Relaxed structures: P63/mmc MoSe2(0001) on P-3m1 SrMg2Sb2(10-11)

13 cells of MoSe2(0001) on 3 of SrMg2Sb2(10-11), with [4-510] along [2-1-1-3]; the film is strained by +4.6% and −3.2% in the plane and +0.0% along its normal. The learned potential PET-MAD placed the film on the substrate, for up to three pairs of terminations. DFT then relaxed up to 6 Å on each side of the interface, with the rest of the substrate held and the rest of the film rigid, and the same atoms of each slab alone.

The interface (42 Mg, 52 Mo, 42 Sb, 104 Se and 21 Sr atoms), relaxed in r2SCAN+rVV10:
261
Lattice="2.3568 8.8251 0 -14.1408 0 0 0 0 64" pbc="T T F"
Mg -9.428 2.51 7.489
Mg -4.714 2.51 7.489
Mg 0 2.51 7.489
Sb -11.784 3.942 7.848
Sb -7.07 3.942 7.848
Sb -2.357 3.942 7.848
Sr -9.427 6.354 8.207
Sr -4.714 6.354 8.207
Sr 0 6.354 8.207
Sb -11.784 8.712 8.365
Sb -7.071 8.712 8.365
Sb -2.357 8.712 8.365
Mg -11.784 1.259 9.251
Mg -7.07 1.259 9.251
Mg -2.356 1.259 9.251
Mg -11.781 4.345 10.7
Mg -7.068 4.345 10.7
Mg -2.354 4.345 10.7
Sb -9.427 5.801 11.493
Sb -4.714 5.801 11.493
Sb 0 5.801 11.493
Sr -11.784 8.229 11.758
Sr -7.071 8.229 11.758
Sr -2.357 8.229 11.758
Sb -11.784 1.799 12.048
Sb -7.07 1.799 12.048
Sb -2.357 1.799 12.048
Mg -9.427 3.223 12.839
Mg -4.714 3.223 12.839
Mg 0 3.223 12.839
Mg -9.427 6.258 14.325
Mg -4.714 6.258 14.325
Mg 0 6.258 14.325
Sb -11.784 7.683 15.117
Sb -7.07 7.683 15.117
Sb -2.357 7.683 15.117
Sr -11.784 1.272 15.392
Sr -7.07 1.272 15.392
Sr -2.357 1.272 15.392
Sb -9.427 3.687 15.667
Sb -4.714 3.687 15.667
Sb 0 3.687 15.667
Mg -11.784 5.111 16.458
Mg -7.07 5.111 16.458
Mg -2.357 5.111 16.458
Mg -11.784 8.147 17.944
Mg -7.07 8.147 17.944
Mg -2.357 8.147 17.944
Sb -11.784 0.746 18.736
Sb -7.07 0.746 18.736
Sb -2.357 0.746 18.736
Sr -9.427 3.161 19.011
Sr -4.714 3.161 19.011
Sr 0 3.161 19.011
Sb -11.784 5.575 19.286
Sb -7.07 5.575 19.286
Sb -2.357 5.575 19.286
Mg -9.427 7 20.078
Mg -4.714 7 20.078
Mg 0 7 20.078
Mg -11.784 1.21 21.564
Mg -7.07 1.21 21.564
Mg -2.357 1.21 21.564
Sb -9.427 2.634 22.355
Sb -4.714 2.634 22.355
Sb 0 2.634 22.355
Sr -11.784 5.049 22.63
Sr -7.07 5.049 22.63
Sr -2.357 5.049 22.63
Sb -9.427 7.463 22.905
Sb -4.714 7.463 22.905
Sb 0 7.463 22.905
Mg -9.427 0.063 23.697
Mg -4.714 0.063 23.697
Mg 0 0.063 23.697
Mg -9.427 3.098 25.183
Mg -4.714 3.098 25.183
Mg 0 3.098 25.183
Sb -11.784 4.522 25.974
Sb -7.07 4.522 25.974
Sb -2.357 4.522 25.974
Sr -9.431 6.93 26.271
Sr -4.718 6.926 26.277
Sr -0.001 6.927 26.277
Sb -9.431 0.515 26.539
Sb -4.718 0.516 26.543
Sb -0.002 0.519 26.542
Mg -11.786 1.958 27.292
Mg -7.08 1.955 27.294
Mg -2.36 1.958 27.289
Mg -11.79 5.06 28.787
Mg -7.084 5.055 28.782
Mg -2.36 5.056 28.785
Sb -4.726 6.431 29.693
Sb -0.004 6.441 29.677
Sb -9.437 6.458 29.661
Sr -7.082 8.808 29.919
Sr -2.377 8.797 29.915
Sr 2.348 8.816 29.925
Sb -11.785 2.417 30.121
Sb -7.095 2.393 30.117
Sb -2.367 2.411 30.11
Mg -4.745 3.82 30.668
Mg -0.023 3.848 30.707
Mg -9.415 3.879 30.707
Se -5.828 0.01 33.462
Se -0.223 0.68 33.468
Se -8.764 1.349 33.463
Se -3.127 2.03 33.509
Se -11.643 2.714 33.523
Se -5.994 3.415 33.483
Se -0.397 4.081 33.488
Se -8.938 4.738 33.457
Se -3.297 5.43 33.461
Se -11.824 6.115 33.459
Se -6.208 6.801 33.451
Se -0.585 7.488 33.471
Se -9.1 8.166 33.467
Mo -2.109 0.434 35.141
Mo -5.003 1.796 35.142
Mo 0.62 2.467 35.139
Mo -7.905 3.141 35.105
Mo -2.299 3.821 35.13
Mo -10.819 4.505 35.132
Mo -5.183 5.209 35.12
Mo 0.438 5.886 35.119
Mo -8.087 6.549 35.107
Mo -2.463 7.222 35.122
Mo -10.983 7.897 35.118
Mo -5.37 8.579 35.107
Mo -10.631 1.113 35.151
Se -5.848 -0.001 36.765
Se -0.215 0.676 36.775
Se -8.728 1.363 36.767
Se -3.123 2.042 36.795
Se -11.644 2.724 36.8
Se -6.027 3.416 36.766
Se -0.404 4.089 36.765
Se -8.917 4.754 36.752
Se -3.305 5.441 36.773
Se -11.823 6.121 36.773
Se -6.209 6.805 36.761
Se -0.587 7.473 36.779
Se -9.104 8.137 36.772
Se -2.132 0.395 40.004
Se -10.653 1.074 40.004
Se -5.033 1.753 40.004
Se 0.587 2.432 40.004
Se -7.933 3.111 40.004
Se -2.313 3.789 40.004
Se -10.834 4.468 40.004
Se -5.214 5.147 40.004
Se 0.406 5.826 40.004
Se -8.114 6.505 40.004
Se -2.495 7.184 40.004
Se -11.015 7.863 40.004
Se -5.395 8.541 40.004
Mo -0.246 0.644 41.658
Mo -8.767 1.323 41.658
Mo -3.147 2.002 41.658
Mo -11.668 2.681 41.658
Mo -6.048 3.36 41.658
Mo -0.428 4.038 41.658
Mo -8.948 4.717 41.658
Mo -3.328 5.396 41.658
Mo -11.849 6.075 41.658
Mo -6.229 6.754 41.658
Mo -0.609 7.433 41.658
Mo -9.13 8.112 41.658
Mo -3.51 8.79 41.658
Se -2.131 0.395 43.311
Se -10.651 1.074 43.311
Se -5.031 1.753 43.311
Se 0.589 2.432 43.311
Se -7.932 3.11 43.311
Se -2.312 3.789 43.311
Se -10.833 4.468 43.311
Se -5.213 5.147 43.311
Se 0.407 5.826 43.311
Se -8.113 6.505 43.311
Se -2.493 7.184 43.311
Se -11.014 7.862 43.311
Se -5.394 8.541 43.311
Se -0.251 0.644 46.565
Se -8.771 1.323 46.565
Se -3.152 2.002 46.565
Se -11.672 2.681 46.565
Se -6.052 3.36 46.565
Se -0.432 4.038 46.565
Se -8.953 4.717 46.565
Se -3.333 5.396 46.565
Se -11.854 6.075 46.565
Se -6.233 6.754 46.565
Se -0.613 7.433 46.565
Se -9.134 8.111 46.565
Se -3.514 8.79 46.565
Mo -2.136 0.395 48.217
Mo -10.656 1.074 48.217
Mo -5.037 1.753 48.217
Mo 0.584 2.432 48.217
Mo -7.937 3.111 48.217
Mo -2.317 3.79 48.217
Mo -10.838 4.468 48.217
Mo -5.218 5.147 48.217
Mo 0.402 5.826 48.217
Mo -8.118 6.505 48.217
Mo -2.498 7.184 48.217
Mo -11.019 7.863 48.217
Mo -5.399 8.541 48.217
Se -0.252 0.645 49.87
Se -8.773 1.324 49.87
Se -3.153 2.003 49.87
Se -11.674 2.682 49.87
Se -6.053 3.361 49.87
Se -0.433 4.04 49.87
Se -8.954 4.719 49.87
Se -3.334 5.397 49.87
Se -11.855 6.076 49.87
Se -6.235 6.755 49.87
Se -0.615 7.434 49.87
Se -9.135 8.113 49.87
Se -3.515 8.792 49.87
Se -2.154 0.364 53.177
Se -10.674 1.043 53.177
Se -5.054 1.722 53.177
Se 0.566 2.401 53.177
Se -7.955 3.079 53.177
Se -2.335 3.758 53.177
Se -10.856 4.437 53.177
Se -5.236 5.116 53.177
Se 0.384 5.795 53.177
Se -8.136 6.474 53.177
Se -2.516 7.153 53.177
Se -11.037 7.831 53.177
Se -5.417 8.51 53.177
Mo -0.267 0.614 54.821
Mo -8.788 1.293 54.821
Mo -3.168 1.972 54.821
Mo -11.689 2.65 54.821
Mo -6.069 3.329 54.821
Mo -0.449 4.008 54.821
Mo -8.969 4.687 54.821
Mo -3.349 5.366 54.821
Mo -11.87 6.045 54.821
Mo -6.25 6.723 54.821
Mo -0.63 7.402 54.821
Mo -9.151 8.081 54.821
Mo -3.531 8.76 54.821
Se -2.154 0.363 56.469
Se -10.674 1.042 56.469
Se -5.054 1.721 56.469
Se 0.566 2.4 56.469
Se -7.955 3.079 56.469
Se -2.335 3.758 56.469
Se -10.856 4.437 56.469
Se -5.236 5.115 56.469
Se 0.385 5.794 56.469
Se -8.136 6.473 56.469
Se -2.516 7.152 56.469
Se -11.037 7.831 56.469
Se -5.417 8.51 56.469

The strained slab of P63/mmc MoSe2(0001) alone (52 Mo and 104 Se atoms), relaxed in r2SCAN+rVV10:
156
Lattice="2.3568 8.8251 0 -14.1408 0 0 0 0 38.4" pbc="T T F"
Se -5.843 0.051 7.688
Se -0.223 0.73 7.688
Se -8.743 1.408 7.688
Se -3.123 2.087 7.688
Se -11.644 2.766 7.688
Se -6.024 3.445 7.688
Se -0.404 4.124 7.688
Se -8.925 4.803 7.688
Se -3.305 5.481 7.688
Se -11.825 6.16 7.688
Se -6.205 6.839 7.688
Se -0.585 7.518 7.688
Se -9.106 8.197 7.688
Mo -2.107 0.482 9.335
Mo -10.627 1.161 9.335
Mo -5.007 1.839 9.335
Mo 0.613 2.518 9.335
Mo -7.908 3.197 9.335
Mo -2.288 3.876 9.335
Mo -10.809 4.555 9.335
Mo -5.188 5.234 9.335
Mo 0.432 5.913 9.335
Mo -8.089 6.591 9.335
Mo -2.469 7.271 9.335
Mo -10.99 7.949 9.335
Mo -5.37 8.628 9.335
Se -5.843 0.05 10.984
Se -0.223 0.729 10.984
Se -8.743 1.408 10.984
Se -3.123 2.087 10.984
Se -11.644 2.766 10.984
Se -6.024 3.445 10.984
Se -0.404 4.123 10.984
Se -8.925 4.802 10.984
Se -3.305 5.481 10.984
Se -11.826 6.16 10.984
Se -6.205 6.839 10.984
Se -0.586 7.518 10.984
Se -9.106 8.197 10.984
Se -2.132 0.429 14.276
Se -10.653 1.108 14.276
Se -5.033 1.787 14.276
Se 0.587 2.465 14.276
Se -7.933 3.144 14.276
Se -2.313 3.823 14.276
Se -10.834 4.502 14.276
Se -5.214 5.181 14.276
Se 0.406 5.86 14.276
Se -8.114 6.539 14.276
Se -2.494 7.217 14.276
Se -11.015 7.896 14.276
Se -5.395 8.575 14.276
Mo -0.246 0.678 15.93
Mo -8.767 1.357 15.93
Mo -3.147 2.036 15.93
Mo -11.668 2.715 15.93
Mo -6.048 3.393 15.93
Mo -0.427 4.072 15.93
Mo -8.948 4.751 15.93
Mo -3.328 5.43 15.93
Mo -11.849 6.109 15.93
Mo -6.229 6.788 15.93
Mo -0.609 7.466 15.93
Mo -9.13 8.145 15.93
Mo -3.509 8.824 15.93
Se -2.131 0.429 17.583
Se -10.651 1.107 17.583
Se -5.031 1.786 17.583
Se 0.589 2.465 17.583
Se -7.932 3.144 17.583
Se -2.312 3.823 17.583
Se -10.833 4.502 17.583
Se -5.213 5.181 17.583
Se 0.407 5.859 17.583
Se -8.113 6.538 17.583
Se -2.493 7.217 17.583
Se -11.014 7.896 17.583
Se -5.394 8.575 17.583
Se -0.251 0.678 20.837
Se -8.771 1.357 20.837
Se -3.151 2.035 20.837
Se -11.672 2.714 20.837
Se -6.052 3.393 20.837
Se -0.432 4.072 20.837
Se -8.953 4.751 20.837
Se -3.333 5.43 20.837
Se -11.853 6.109 20.837
Se -6.234 6.787 20.837
Se -0.613 7.466 20.837
Se -9.134 8.145 20.837
Se -3.514 8.824 20.837
Mo -2.136 0.429 22.489
Mo -10.656 1.108 22.489
Mo -5.037 1.787 22.489
Mo 0.584 2.466 22.489
Mo -7.937 3.144 22.489
Mo -2.317 3.823 22.489
Mo -10.838 4.502 22.489
Mo -5.218 5.181 22.489
Mo 0.402 5.86 22.489
Mo -8.118 6.539 22.489
Mo -2.498 7.218 22.489
Mo -11.019 7.896 22.489
Mo -5.399 8.575 22.489
Se -5.872 0 24.142
Se -0.252 0.679 24.142
Se -8.773 1.358 24.142
Se -3.153 2.037 24.142
Se -11.674 2.716 24.142
Se -6.053 3.395 24.142
Se -0.433 4.074 24.142
Se -8.954 4.752 24.142
Se -3.334 5.431 24.142
Se -11.855 6.11 24.142
Se -6.235 6.789 24.142
Se -0.615 7.468 24.142
Se -9.135 8.147 24.142
Se -2.154 0.398 27.449
Se -10.674 1.077 27.449
Se -5.054 1.755 27.449
Se 0.566 2.434 27.449
Se -7.955 3.113 27.449
Se -2.335 3.792 27.449
Se -10.856 4.471 27.449
Se -5.236 5.15 27.449
Se 0.385 5.829 27.449
Se -8.136 6.507 27.449
Se -2.516 7.186 27.449
Se -11.037 7.865 27.449
Se -5.417 8.544 27.449
Mo -0.267 0.648 29.093
Mo -8.788 1.326 29.093
Mo -3.168 2.005 29.093
Mo -11.689 2.684 29.093
Mo -6.069 3.363 29.093
Mo -0.449 4.042 29.093
Mo -8.969 4.721 29.093
Mo -3.349 5.399 29.093
Mo -11.87 6.078 29.093
Mo -6.25 6.757 29.093
Mo -0.63 7.436 29.093
Mo -9.151 8.115 29.093
Mo -3.531 8.794 29.093
Se -2.154 0.397 30.741
Se -10.674 1.076 30.741
Se -5.054 1.755 30.741
Se 0.566 2.434 30.741
Se -7.955 3.112 30.741
Se -2.335 3.791 30.741
Se -10.856 4.47 30.741
Se -5.236 5.149 30.741
Se 0.384 5.828 30.741
Se -8.136 6.507 30.741
Se -2.516 7.186 30.741
Se -11.037 7.864 30.741
Se -5.417 8.543 30.741
